Relaxed point defects in IrPSb (Pbca)

Each is one defect in a periodic cell, named by the atoms that it adds and removes. Nearby atoms may have rearranged, and its site needn't be the most stable one. Unless it was free, the lattice is the bulk crystal's, which may come from another functional.

One Ir vacancy (Ir31P32Sb32, charge -3), relaxed in r2SCAN+rVV10:
95
Lattice="0 0 -12.3594 11.504 0 -6.1797 0 -12.3486 -6.1797" pbc="T T T"
P 10.692 -11.5 -23.246
Ir 10.302 -9.37 -22.34
Ir 4.555 -12.258 -20.889
P 10.686 -10.127 -20.145
P 4.918 -10.112 -20.002
Ir 10.297 -12.272 -19.27
Ir 6.941 -9.174 -19.293
Ir 10.302 -6.084 -19.273
Sb 7.775 -11.62 -18.616
Sb 9.472 -8.521 -18.599
Sb 7.778 -5.439 -18.617
Sb 9.481 -2.348 -18.596
Ir 4.526 -9.326 -17.817
P 10.687 -11.5 -17.072
P 6.548 -8.39 -17.103
P 10.697 -5.323 -17.074
P 4.927 -11.466 -16.914
P 4.876 -5.331 -16.918
P 0.824 -8.389 -16.848
Ir 10.299 -9.351 -16.189
Ir 6.955 -6.27 -16.225
Ir 10.304 -3.187 -16.185
Sb 1.82 -5.414 -15.619
Sb 7.77 -9.973 -15.526
Sb 9.512 -6.905 -15.484
Sb 7.778 -3.829 -15.52
Sb 9.475 -0.749 -15.505
Sb 2.02 -11.622 -15.371
Sb 3.7 -8.49 -15.397
Sb 3.715 -2.363 -15.392
Ir 4.556 -12.25 -14.709
Ir 1.193 -9.204 -14.672
Ir 4.562 -6.08 -14.701
P 10.704 -10.11 -13.986
P 6.572 -7.012 -14.007
P 10.74 -3.958 -13.959
P 6.565 -0.864 -13.994
P 4.932 -10.098 -13.833
P 0.817 -7.011 -13.843
P 4.921 -3.95 -13.826
Ir 10.302 -12.248 -13.093
Ir 6.961 -9.16 -13.109
Ir 10.371 -6.096 -13.076
Ir 6.949 -3.002 -13.11
Sb 7.785 -11.606 -12.431
Sb 9.52 -8.512 -12.405
Sb 7.832 -5.447 -12.44
Sb 9.484 -2.381 -12.419
Sb 2.031 -9.999 -12.275
Sb 3.724 -6.896 -12.312
Sb 2.036 -3.844 -12.329
Sb 3.72 -0.724 -12.294
Ir 4.562 -9.345 -11.626
Ir 1.203 -6.27 -11.623
Ir 4.555 -3.168 -11.625
Ir 1.199 -0.1 -11.61
P 6.58 -8.388 -10.917
P 6.57 -2.222 -10.91
P 4.941 -5.315 -10.754
P 10.856 -5.341 -10.831
P 4.935 -11.491 -10.74
P 0.815 -8.405 -10.724
P 0.827 -2.25 -10.728
Ir 6.957 -6.254 -10.046
Ir 10.281 -3.165 -10.002
Ir 6.944 -0.071 -10.021
Sb 9.513 -6.877 -9.357
Sb 7.783 -3.818 -9.351
Sb 7.773 -9.982 -9.341
Sb 9.47 -0.736 -9.323
Sb 2.03 -11.614 -9.205
Sb 3.73 -8.523 -9.223
Sb 2.034 -5.443 -9.198
Sb 3.729 -2.356 -9.204
Ir 4.573 -6.074 -8.55
Ir 1.209 -9.18 -8.537
Ir 1.214 -2.987 -8.528
P 6.567 -7.021 -7.819
P 10.685 -3.934 -7.805
P 6.574 -0.848 -7.812
P 4.947 -3.937 -7.637
P 0.817 -0.871 -7.625
P 0.943 -7.052 -7.527
Ir 6.968 -2.987 -6.933
Sb 3.524 -6.87 -6.252
Sb 1.999 -9.989 -6.08
Sb 2.092 -3.923 -6.081
Sb 3.719 -0.744 -6.114
Ir 4.573 -3.166 -5.433
Ir 1.199 -0.101 -5.431
P 6.579 -2.228 -4.722
P 0.82 -2.259 -4.56
Ir 6.95 -0.083 -3.836
Ir 1.183 -2.989 -2.338
P 0.814 -0.847 -1.455

One Sb vacancy (Ir32P32Sb31, charge -1), relaxed in r2SCAN+rVV10:
95
Lattice="0 0 -12.3594 11.504 0 -6.1797 0 -12.3486 -6.1797" pbc="T T T"
P 10.819 -11.513 -23.226
Ir 10.302 -9.331 -22.373
Ir 4.561 -12.26 -20.876
P 10.658 -10.092 -20.187
P 4.923 -10.127 -19.979
Ir 10.318 -12.263 -19.322
Ir 6.95 -9.175 -19.286
Ir 10.308 -6.1 -19.292
Sb 7.768 -11.623 -18.613
Sb 9.462 -8.531 -18.597
Sb 7.778 -5.444 -18.614
Sb 9.484 -2.347 -18.621
Sb 2.037 -10.056 -18.421
Ir 4.555 -9.342 -17.791
P 10.7 -11.488 -17.102
P 6.568 -8.409 -17.08
P 10.696 -5.318 -17.093
P 0.809 -8.398 -16.925
P 4.941 -5.313 -16.916
P 4.866 -11.488 -16.824
Ir 10.308 -9.351 -16.204
Ir 6.953 -6.262 -16.199
Ir 10.311 -3.174 -16.204
Sb 9.494 -0.715 -15.561
Sb 7.773 -10 -15.512
Sb 9.48 -6.914 -15.524
Sb 7.777 -3.808 -15.528
Sb 3.714 -8.567 -15.381
Sb 2.047 -5.461 -15.404
Sb 3.74 -2.352 -15.377
Ir 1.142 -9.099 -14.711
Ir 4.56 -6.095 -14.711
Ir 4.638 -12.258 -14.628
P 10.689 -10.131 -13.999
P 6.568 -7.042 -13.996
P 10.667 -3.958 -14.018
P 6.571 -0.856 -14
P 4.915 -10.135 -13.802
P 0.82 -7.037 -13.81
P 4.932 -3.951 -13.81
Ir 10.275 -12.259 -13.145
Ir 6.943 -9.169 -13.101
Ir 10.303 -6.093 -13.111
Ir 6.951 -2.997 -13.114
Sb 7.8 -11.613 -12.435
Sb 2.054 -10.006 -12.356
Sb 9.477 -8.544 -12.434
Sb 7.772 -5.451 -12.437
Sb 9.461 -2.372 -12.432
Sb 3.743 -6.898 -12.289
Sb 2.028 -3.813 -12.291
Sb 3.718 -0.706 -12.247
Ir 1.206 -0.154 -11.722
Ir 4.556 -9.339 -11.608
Ir 1.21 -6.276 -11.627
Ir 4.556 -3.161 -11.613
P 6.574 -8.395 -10.907
P 10.694 -5.32 -10.918
P 6.571 -2.211 -10.91
P 4.931 -11.485 -10.723
P 0.835 -8.438 -10.736
P 4.934 -5.297 -10.727
P 0.819 -2.191 -10.744
Ir 6.946 -6.252 -10.017
Ir 10.309 -3.175 -10.033
Ir 6.989 -0.094 -10.031
Sb 9.486 -0.729 -9.352
Sb 7.777 -9.991 -9.345
Sb 9.469 -6.899 -9.347
Sb 7.774 -3.805 -9.342
Sb 2.024 -11.626 -9.21
Sb 3.73 -8.537 -9.196
Sb 2.029 -5.439 -9.205
Sb 3.721 -2.259 -9.208
Ir 1.205 -9.184 -8.524
Ir 4.555 -6.077 -8.525
Ir 1.198 -2.96 -8.519
P 6.565 -7.036 -7.814
P 10.693 -3.95 -7.825
P 6.59 -0.852 -7.817
P 4.925 -3.919 -7.657
P 0.816 -7.048 -7.645
P 0.696 -1.049 -7.476
Ir 6.961 -3.003 -6.926
Sb 3.735 -6.911 -6.111
Sb 2.057 -3.83 -6.116
Sb 3.758 -0.714 -6.129
Ir 1.205 -6.263 -5.456
Ir 1.219 -0.098 -5.49
Ir 4.565 -3.167 -5.438
P 6.578 -2.214 -4.738
P 0.833 -2.25 -4.549
Ir 6.951 -0.079 -3.848
Ir 1.206 -3.018 -2.367
P 0.803 -0.87 -1.473

One Sb vacancy (Ir32P32Sb31, charge -3, atomic moments summing to 1.4 μB), loosely relaxed in r2SCAN+rVV10:
95
Lattice="0 0 -12.3594 11.504 0 -6.1797 0 -12.3486 -6.1797" pbc="T T T"
P 10.828 -11.513 -23.211
Ir 10.297 -9.336 -22.379
Ir 4.557 -12.27 -20.874
P 10.708 -10.107 -20.189
P 4.922 -10.138 -19.979
Ir 10.313 -12.246 -19.305
Ir 6.948 -9.182 -19.289
Ir 10.304 -6.073 -19.278
Sb 7.771 -11.628 -18.608
Sb 9.477 -8.534 -18.617
Sb 7.774 -5.449 -18.613
Sb 9.486 -2.34 -18.615
Sb 2.025 -10.052 -18.409
Ir 4.551 -9.348 -17.796
P 10.696 -11.493 -17.102
P 6.566 -8.415 -17.082
P 10.697 -5.31 -17.086
P 0.815 -8.396 -16.906
P 4.933 -5.318 -16.912
P 4.842 -11.496 -16.81
Ir 10.304 -9.347 -16.207
Ir 6.949 -6.267 -16.201
Ir 10.307 -3.171 -16.201
Sb 7.771 -10.007 -15.514
Sb 9.484 -6.911 -15.525
Sb 7.78 -3.812 -15.522
Sb 9.508 -0.714 -15.543
Sb 3.699 -8.591 -15.382
Sb 2.029 -5.443 -15.394
Sb 3.734 -2.358 -15.379
Ir 1.159 -9.092 -14.713
Ir 4.554 -6.102 -14.71
Ir 4.641 -12.279 -14.618
P 10.689 -10.131 -14.003
P 6.56 -7.047 -13.996
P 10.7 -3.938 -14.003
P 6.571 -0.859 -13.993
P 4.909 -10.155 -13.804
P 0.813 -7.022 -13.817
P 4.931 -3.953 -13.808
Ir 10.267 -12.256 -13.153
Ir 6.943 -9.173 -13.101
Ir 10.297 -6.089 -13.111
Ir 6.955 -3.003 -13.11
Sb 7.797 -11.619 -12.432
Sb 2.038 -10.021 -12.382
Sb 9.48 -8.549 -12.432
Sb 7.771 -5.454 -12.438
Sb 9.489 -2.35 -12.442
Sb 3.729 -6.907 -12.292
Sb 2.023 -3.81 -12.289
Sb 3.711 -0.708 -12.238
Ir 1.206 -0.157 -11.723
Ir 4.554 -9.347 -11.611
Ir 1.208 -6.26 -11.622
Ir 4.56 -3.165 -11.612
P 6.571 -8.406 -10.904
P 10.686 -5.319 -10.913
P 6.576 -2.215 -10.907
P 0.831 -8.438 -10.75
P 4.928 -11.495 -10.723
P 4.93 -5.306 -10.728
P 0.832 -2.186 -10.737
Ir 6.944 -6.258 -10.014
Ir 10.308 -3.177 -10.027
Ir 6.996 -0.104 -10.029
Sb 9.487 -0.731 -9.352
Sb 7.786 -9.999 -9.343
Sb 9.476 -6.904 -9.335
Sb 7.777 -3.81 -9.339
Sb 2.016 -11.629 -9.216
Sb 3.728 -8.547 -9.198
Sb 2.022 -5.456 -9.202
Sb 3.708 -2.269 -9.201
Ir 1.205 -9.182 -8.527
Ir 4.551 -6.087 -8.524
Ir 1.215 -3.005 -8.545
P 6.562 -7.039 -7.808
P 10.699 -3.935 -7.819
P 6.585 -0.857 -7.81
P 4.924 -3.924 -7.654
P 0.811 -7.051 -7.639
P 0.834 -0.862 -7.65
Ir 6.959 -3.01 -6.918
Sb 3.723 -6.914 -6.108
Sb 2.033 -3.811 -6.128
Sb 3.73 -0.72 -6.128
Ir 1.198 -6.259 -5.452
Ir 1.204 -0.094 -5.465
Ir 4.561 -3.171 -5.436
P 6.577 -2.219 -4.732
P 0.819 -2.23 -4.56
Ir 6.951 -0.084 -3.842
Ir 1.21 -3.002 -2.366
P 0.802 -0.856 -1.465

One Sb vacancy (Ir32P32Sb31, charge -5), relaxed in r2SCAN+rVV10:
95
Lattice="0 0 -12.3594 11.504 0 -6.1797 0 -12.3486 -6.1797" pbc="T T T"
P 10.82 -11.519 -23.229
Ir 10.288 -9.368 -22.4
Ir 4.554 -12.267 -20.881
P 10.748 -10.12 -20.195
P 4.92 -10.136 -19.981
Ir 10.308 -12.246 -19.278
Ir 6.948 -9.181 -19.287
Ir 10.292 -6.056 -19.267
Sb 7.778 -11.626 -18.615
Sb 9.482 -8.539 -18.632
Sb 7.768 -5.454 -18.611
Sb 9.488 -2.341 -18.605
Sb 2.022 -10.043 -18.404
Ir 4.553 -9.353 -17.798
P 10.696 -11.495 -17.098
P 6.564 -8.419 -17.079
P 10.7 -5.308 -17.076
P 0.812 -8.392 -16.873
P 4.931 -5.323 -16.91
P 4.852 -11.503 -16.813
Ir 10.304 -9.35 -16.206
Ir 6.95 -6.269 -16.195
Ir 10.31 -3.167 -16.193
Sb 7.774 -10.009 -15.515
Sb 9.485 -6.915 -15.527
Sb 7.787 -3.814 -15.522
Sb 9.523 -0.712 -15.522
Sb 3.674 -8.611 -15.373
Sb 2.036 -5.429 -15.389
Sb 3.728 -2.357 -15.38
Ir 1.152 -9.042 -14.683
Ir 4.556 -6.109 -14.708
Ir 4.656 -12.287 -14.619
P 10.689 -10.128 -14.003
P 6.561 -7.052 -13.991
P 10.703 -3.933 -13.986
P 6.567 -0.857 -13.991
P 4.913 -10.158 -13.801
P 0.802 -6.994 -13.817
P 4.929 -3.957 -13.809
Ir 10.271 -12.258 -13.149
Ir 6.947 -9.179 -13.098
Ir 10.297 -6.091 -13.109
Ir 6.955 -3.008 -13.116
Sb 7.8 -11.625 -12.432
Sb 2.038 -10.056 -12.417
Sb 9.477 -8.545 -12.434
Sb 7.775 -5.455 -12.438
Sb 9.493 -2.337 -12.442
Sb 3.712 -6.92 -12.294
Sb 2.015 -3.805 -12.279
Sb 3.709 -0.713 -12.247
Ir 1.207 -0.152 -11.726
Ir 4.551 -9.354 -11.609
Ir 1.205 -6.257 -11.616
Ir 4.553 -3.175 -11.611
P 6.569 -8.415 -10.899
P 10.686 -5.33 -10.903
P 6.57 -2.223 -10.91
P 0.842 -8.448 -10.76
P 4.924 -11.507 -10.73
P 4.924 -5.319 -10.729
P 0.846 -2.179 -10.704
Ir 6.949 -6.264 -10.013
Ir 10.302 -3.184 -10.024
Ir 6.994 -0.107 -10.034
Sb 9.486 -0.735 -9.353
Sb 7.786 -10.013 -9.339
Sb 9.474 -6.927 -9.328
Sb 7.776 -3.816 -9.339
Sb 2.022 -11.62 -9.229
Sb 3.72 -8.545 -9.2
Sb 2.032 -5.429 -9.208
Sb 3.684 -2.257 -9.21
Ir 1.203 -9.184 -8.522
Ir 4.552 -6.097 -8.524
Ir 1.191 -3.002 -8.514
P 6.563 -7.041 -7.806
P 10.699 -3.93 -7.812
P 6.595 -0.865 -7.811
P 0.917 -0.711 -7.776
P 4.913 -3.919 -7.662
P 0.821 -7.039 -7.643
Ir 6.961 -3.015 -6.919
Sb 3.72 -6.918 -6.106
Sb 2.022 -3.806 -6.126
Sb 3.71 -0.725 -6.141
Ir 1.2 -6.26 -5.443
Ir 4.557 -3.176 -5.437
Ir 1.186 -0.102 -5.445
P 6.575 -2.228 -4.733
P 0.809 -2.223 -4.569
Ir 6.958 -0.094 -3.846
Ir 1.207 -2.994 -2.371
P 0.806 -0.852 -1.475

One Sb vacancy (Ir32P32Sb31, charge -2, atomic moments summing to 0.7 μB), relaxed in r2SCAN+rVV10:
95
Lattice="0 0 -12.3594 11.504 0 -6.1797 0 -12.3486 -6.1797" pbc="T T T"
P 10.819 -11.517 -23.221
Ir 10.306 -9.334 -22.367
Ir 4.56 -12.264 -20.875
P 10.676 -10.107 -20.177
P 4.922 -10.131 -19.977
Ir 10.314 -12.257 -19.296
Ir 6.948 -9.177 -19.285
Ir 10.307 -6.104 -19.291
Sb 7.772 -11.626 -18.611
Sb 9.467 -8.54 -18.599
Sb 7.779 -5.446 -18.614
Sb 9.484 -2.349 -18.614
Sb 2.034 -10.06 -18.42
Ir 4.552 -9.343 -17.79
P 10.697 -11.498 -17.094
P 6.567 -8.41 -17.08
P 10.699 -5.32 -17.091
P 0.811 -8.398 -16.926
P 4.938 -5.313 -16.916
P 4.863 -11.491 -16.824
Ir 10.305 -9.353 -16.199
Ir 6.952 -6.262 -16.199
Ir 10.31 -3.177 -16.204
Sb 7.771 -10.002 -15.511
Sb 9.482 -6.913 -15.522
Sb 7.782 -3.808 -15.524
Sb 9.507 -0.718 -15.538
Sb 3.714 -8.566 -15.379
Sb 2.045 -5.458 -15.409
Sb 3.732 -2.353 -15.379
Ir 1.148 -9.098 -14.715
Ir 4.559 -6.095 -14.71
Ir 4.624 -12.26 -14.626
P 10.688 -10.134 -13.996
P 6.567 -7.041 -13.994
P 10.69 -3.944 -14.003
P 6.572 -0.858 -13.994
P 4.911 -10.138 -13.8
P 0.822 -7.037 -13.813
P 4.932 -3.948 -13.81
Ir 10.27 -12.261 -13.141
Ir 6.943 -9.171 -13.099
Ir 10.302 -6.093 -13.108
Ir 6.954 -3.001 -13.111
Sb 7.797 -11.617 -12.431
Sb 2.044 -10.022 -12.361
Sb 9.478 -8.546 -12.431
Sb 7.776 -5.449 -12.438
Sb 9.481 -2.352 -12.438
Sb 3.74 -6.903 -12.287
Sb 2.023 -3.813 -12.289
Sb 3.713 -0.711 -12.246
Ir 1.203 -0.156 -11.724
Ir 4.554 -9.343 -11.607
Ir 1.21 -6.283 -11.63
Ir 4.558 -3.164 -11.613
P 6.574 -8.401 -10.903
P 10.693 -5.318 -10.918
P 6.571 -2.214 -10.909
P 4.929 -11.492 -10.722
P 0.834 -8.445 -10.737
P 4.932 -5.299 -10.727
P 0.831 -2.192 -10.73
Ir 6.946 -6.255 -10.017
Ir 10.304 -3.181 -10.026
Ir 6.983 -0.095 -10.026
Sb 7.781 -9.996 -9.341
Sb 9.47 -6.901 -9.347
Sb 7.773 -3.806 -9.341
Sb 9.481 -0.735 -9.346
Sb 2.021 -11.63 -9.214
Sb 3.726 -8.541 -9.195
Sb 2.029 -5.439 -9.211
Sb 3.702 -2.262 -9.208
Ir 1.204 -9.188 -8.519
Ir 4.555 -6.084 -8.526
Ir 1.198 -2.995 -8.529
P 6.565 -7.037 -7.814
P 10.692 -3.951 -7.821
P 6.58 -0.852 -7.814
P 4.92 -3.918 -7.659
P 0.816 -7.046 -7.65
P 0.823 -0.868 -7.643
Ir 6.956 -3.005 -6.924
Sb 3.731 -6.909 -6.112
Sb 2.036 -3.812 -6.13
Sb 3.734 -0.716 -6.125
Ir 1.204 -6.26 -5.458
Ir 1.204 -0.097 -5.463
Ir 4.56 -3.168 -5.438
P 6.574 -2.217 -4.734
P 0.815 -2.236 -4.561
Ir 6.953 -0.083 -3.844
Ir 1.203 -3.02 -2.37
P 0.802 -0.87 -1.473

One P vacancy (Ir32P31Sb32, charge -3), relaxed in r2SCAN+rVV10:
95
Lattice="0 0 -12.3594 11.504 0 -6.1797 0 -12.3486 -6.1797" pbc="T T T"
P 10.688 -11.489 -23.266
Ir 10.318 -9.342 -22.389
Ir 4.557 -12.273 -20.888
P 10.718 -10.107 -20.187
P 4.949 -10.116 -20.009
Ir 10.3 -12.252 -19.283
Ir 6.972 -9.171 -19.3
Ir 10.19 -5.997 -19.267
Sb 7.787 -11.605 -18.618
Sb 9.55 -8.461 -18.63
Sb 7.757 -5.433 -18.613
Sb 9.47 -2.349 -18.609
Ir 4.568 -9.352 -17.81
P 10.695 -11.476 -17.088
P 6.585 -8.389 -17.104
P 10.713 -5.316 -17.122
P 4.944 -11.484 -16.923
P 0.828 -8.412 -16.944
P 4.886 -5.315 -16.871
Ir 10.304 -9.343 -16.203
Ir 6.948 -6.26 -16.201
Ir 10.294 -3.158 -16.189
Sb 7.786 -9.973 -15.53
Sb 9.489 -6.882 -15.548
Sb 7.773 -3.82 -15.521
Sb 9.477 -0.731 -15.516
Sb 2.032 -11.636 -15.388
Sb 3.739 -8.521 -15.402
Sb 3.693 -2.396 -15.378
Sb 1.789 -5.762 -15.117
Ir 1.24 -9.246 -14.797
Ir 4.556 -12.248 -14.706
Ir 4.57 -6.101 -14.689
P 10.7 -10.1 -14.003
P 6.568 -7.029 -13.994
P 10.689 -3.939 -14.001
P 6.571 -0.86 -13.991
P 4.943 -10.107 -13.821
P 4.914 -3.97 -13.81
Ir 10.307 -12.251 -13.103
Ir 6.963 -9.174 -13.107
Ir 10.293 -6.077 -13.131
Ir 6.94 -3.002 -13.107
Sb 7.781 -11.613 -12.433
Sb 9.488 -8.51 -12.434
Sb 7.784 -5.447 -12.435
Sb 9.471 -2.354 -12.429
Sb 2.016 -9.958 -12.318
Sb 3.654 -6.915 -12.309
Sb 2.02 -3.848 -12.283
Sb 3.726 -0.736 -12.295
Ir 4.566 -9.346 -11.622
Ir 4.554 -3.176 -11.618
Ir 1.204 -0.083 -11.619
Ir 1.237 -6.218 -11.484
P 6.578 -8.388 -10.914
P 10.721 -5.318 -10.915
P 6.571 -2.232 -10.903
P 0.804 -8.351 -10.757
P 4.934 -11.485 -10.731
P 4.937 -5.344 -10.75
P 0.813 -2.233 -10.724
Ir 6.968 -6.262 -10.023
Ir 10.294 -3.164 -10.022
Ir 6.95 -0.08 -10.019
Sb 7.794 -9.972 -9.348
Sb 9.552 -6.888 -9.301
Sb 7.78 -3.825 -9.334
Sb 9.483 -0.726 -9.34
Sb 2.032 -11.611 -9.21
Sb 3.733 -8.521 -9.215
Sb 2.049 -5.42 -9.188
Sb 3.73 -2.36 -9.205
Ir 1.214 -9.168 -8.541
Ir 4.567 -6.083 -8.528
Ir 1.202 -2.98 -8.507
P 6.58 -7.029 -7.819
P 10.666 -3.95 -7.81
P 6.568 -0.853 -7.816
P 0.821 -7.017 -7.651
P 4.926 -3.953 -7.63
P 0.805 -0.853 -7.622
Ir 6.932 -2.989 -6.924
Sb 2.043 -9.996 -6.144
Sb 3.724 -6.895 -6.097
Sb 2.022 -3.845 -6.081
Sb 3.727 -0.727 -6.105
Ir 1.206 -6.283 -5.466
Ir 4.542 -3.172 -5.433
Ir 1.207 -0.081 -5.438
P 6.562 -2.226 -4.723
P 0.822 -2.236 -4.527
Ir 6.95 -0.08 -3.838
Ir 1.169 -3.008 -2.323
P 0.815 -0.863 -1.459

One P vacancy (Ir32P31Sb32, charge -4, atomic moments summing to 0.8 μB), loosely relaxed in r2SCAN+rVV10:
95
Lattice="0 0 -12.3594 11.504 0 -6.1797 0 -12.3486 -6.1797" pbc="T T T"
P 10.695 -11.492 -23.27
Ir 10.314 -9.344 -22.391
Ir 4.556 -12.272 -20.889
P 10.731 -10.102 -20.187
P 4.947 -10.117 -20.003
Ir 10.307 -12.251 -19.288
Ir 6.972 -9.172 -19.3
Ir 10.2 -5.99 -19.27
Sb 7.793 -11.605 -18.621
Sb 9.552 -8.459 -18.636
Sb 7.763 -5.437 -18.614
Sb 9.473 -2.345 -18.612
Ir 4.564 -9.355 -17.802
P 10.697 -11.474 -17.093
P 6.582 -8.392 -17.102
P 10.713 -5.313 -17.122
P 4.945 -11.489 -16.915
P 0.831 -8.407 -16.926
P 4.882 -5.317 -16.867
Ir 10.303 -9.339 -16.205
Ir 6.948 -6.26 -16.2
Ir 10.295 -3.159 -16.189
Sb 7.786 -9.976 -15.53
Sb 9.487 -6.883 -15.55
Sb 7.774 -3.82 -15.523
Sb 9.481 -0.727 -15.523
Sb 2.046 -11.626 -15.403
Sb 3.715 -8.517 -15.395
Sb 3.691 -2.396 -15.376
Sb 1.77 -5.751 -15.095
Ir 1.229 -9.251 -14.797
Ir 4.568 -12.265 -14.702
Ir 4.567 -6.1 -14.684
P 10.699 -10.099 -14.004
P 6.564 -7.03 -13.994
P 10.689 -3.941 -14
P 6.571 -0.859 -13.992
P 4.936 -10.11 -13.826
P 4.913 -3.969 -13.809
Ir 10.298 -12.247 -13.112
Ir 6.959 -9.175 -13.108
Ir 10.291 -6.08 -13.133
Ir 6.943 -3.004 -13.108
Sb 7.78 -11.613 -12.437
Sb 9.486 -8.513 -12.434
Sb 7.783 -5.45 -12.435
Sb 9.474 -2.352 -12.433
Sb 2.007 -9.942 -12.327
Sb 3.649 -6.915 -12.31
Sb 2.021 -3.845 -12.289
Sb 3.726 -0.736 -12.291
Ir 4.561 -9.347 -11.624
Ir 4.555 -3.176 -11.618
Ir 1.207 -0.098 -11.626
Ir 1.237 -6.213 -11.484
P 6.574 -8.39 -10.914
P 10.717 -5.32 -10.913
P 6.575 -2.234 -10.904
P 0.805 -8.347 -10.753
P 4.932 -11.485 -10.732
P 4.934 -5.346 -10.747
P 0.817 -2.237 -10.724
Ir 6.966 -6.264 -10.021
Ir 10.293 -3.165 -10.026
Ir 6.964 -0.085 -10.025
Sb 7.794 -9.973 -9.349
Sb 9.553 -6.89 -9.299
Sb 7.781 -3.827 -9.334
Sb 9.487 -0.727 -9.346
Sb 2.032 -11.605 -9.214
Sb 3.73 -8.523 -9.21
Sb 2.049 -5.426 -9.184
Sb 3.728 -2.362 -9.203
Ir 1.214 -9.166 -8.537
Ir 4.567 -6.084 -8.524
Ir 1.204 -2.991 -8.504
P 6.579 -7.029 -7.815
P 10.672 -3.945 -7.812
P 6.574 -0.856 -7.817
P 0.821 -7.019 -7.643
P 4.927 -3.953 -7.629
P 0.819 -0.85 -7.637
Ir 6.937 -2.992 -6.92
Sb 2.036 -9.997 -6.132
Sb 3.719 -6.898 -6.092
Sb 2.021 -3.845 -6.074
Sb 3.726 -0.726 -6.109
Ir 1.203 -6.281 -5.46
Ir 4.542 -3.172 -5.433
Ir 1.209 -0.076 -5.443
P 6.562 -2.226 -4.724
P 0.822 -2.231 -4.529
Ir 6.951 -0.08 -3.84
Ir 1.172 -3 -2.328
P 0.813 -0.857 -1.463

One interstitial Ir atom (Ir33P32Sb32, charge +1, atomic moments summing to 1.5 μB), loosely relaxed in r2SCAN+rVV10:
97
Lattice="0 0 -12.3594 11.504 0 -6.1797 0 -12.3486 -6.1797" pbc="T T T"
P 10.672 -11.503 -23.289
Ir 10.281 -9.334 -22.411
Ir 4.554 -12.255 -20.881
P 10.701 -10.338 -20.457
P 4.917 -10.114 -19.996
Ir 10.287 -12.317 -19.304
Ir 6.93 -9.171 -19.28
Ir 10.291 -6.042 -19.266
Sb 7.763 -11.614 -18.593
Sb 7.756 -5.421 -18.597
Sb 9.472 -2.356 -18.6
Sb 9.351 -8.376 -18.5
Ir 11.424 -9.9 -18.418
Ir 4.544 -9.339 -17.799
P 6.542 -8.392 -17.065
P 10.679 -5.281 -17.075
P 10.66 -11.581 -17.013
P 4.93 -11.482 -16.918
P 0.811 -8.389 -16.925
P 4.92 -5.306 -16.9
Ir 6.932 -6.246 -16.182
Ir 10.299 -3.165 -16.185
Ir 10.22 -9.309 -16.066
Sb 7.742 -9.993 -15.504
Sb 9.455 -6.862 -15.493
Sb 7.767 -3.806 -15.505
Sb 9.455 -0.753 -15.536
Sb 2.048 -11.629 -15.408
Sb 3.741 -8.519 -15.392
Sb 2.019 -5.43 -15.38
Sb 3.726 -2.35 -15.378
Ir 4.567 -12.26 -14.703
Ir 1.224 -9.15 -14.742
Ir 4.548 -6.083 -14.694
P 10.7 -10.12 -13.958
P 6.568 -7.02 -13.977
P 10.696 -3.938 -13.99
P 6.561 -0.855 -13.976
P 4.996 -10.112 -13.842
P 0.805 -7.014 -13.81
P 4.925 -3.943 -13.808
Ir 10.298 -12.268 -13.101
Ir 6.961 -9.158 -13.089
Ir 10.306 -6.071 -13.095
Ir 6.942 -2.996 -13.096
Sb 2.387 -10.18 -12.503
Sb 7.782 -11.611 -12.418
Sb 9.478 -8.508 -12.442
Sb 7.778 -5.435 -12.418
Sb 9.461 -2.376 -12.419
Sb 3.72 -6.89 -12.276
Sb 2.029 -3.805 -12.295
Sb 3.718 -0.724 -12.292
Ir 4.619 -9.319 -11.587
Ir 1.19 -6.236 -11.608
Ir 4.553 -3.166 -11.612
Ir 1.194 -0.085 -11.62
P 6.609 -8.369 -10.891
P 10.692 -5.309 -10.897
P 6.563 -2.222 -10.896
P 4.955 -11.478 -10.714
P 0.704 -8.311 -10.701
P 4.933 -5.299 -10.722
P 0.811 -2.225 -10.728
Ir 6.951 -6.245 -10.004
Ir 10.289 -3.178 -10
Ir 6.932 -0.088 -10.007
Sb 7.757 -9.982 -9.323
Sb 9.481 -6.891 -9.327
Sb 7.765 -3.811 -9.325
Sb 9.412 -0.786 -9.277
Sb 2.029 -11.594 -9.21
Sb 3.724 -8.514 -9.202
Sb 2.033 -5.428 -9.203
Sb 3.728 -2.353 -9.205
Ir 1.207 -9.156 -8.54
Ir 4.557 -6.075 -8.519
Ir 1.206 -2.997 -8.529
P 6.559 -7.024 -7.802
P 10.694 -3.931 -7.809
P 6.57 -0.854 -7.795
P 0.821 -7.019 -7.638
P 4.928 -3.939 -7.629
P 0.832 -0.889 -7.631
Ir 6.941 -2.991 -6.911
Sb 2.02 -9.99 -6.124
Sb 3.722 -6.892 -6.11
Sb 2.033 -3.82 -6.117
Sb 3.747 -0.741 -6.105
Ir 1.2 -6.253 -5.439
Ir 4.556 -3.17 -5.428
Ir 1.188 -0.136 -5.418
P 6.567 -2.219 -4.712
P 0.811 -2.249 -4.543
Ir 6.95 -0.082 -3.822
Ir 1.202 -2.986 -2.347
P 0.817 -0.846 -1.464
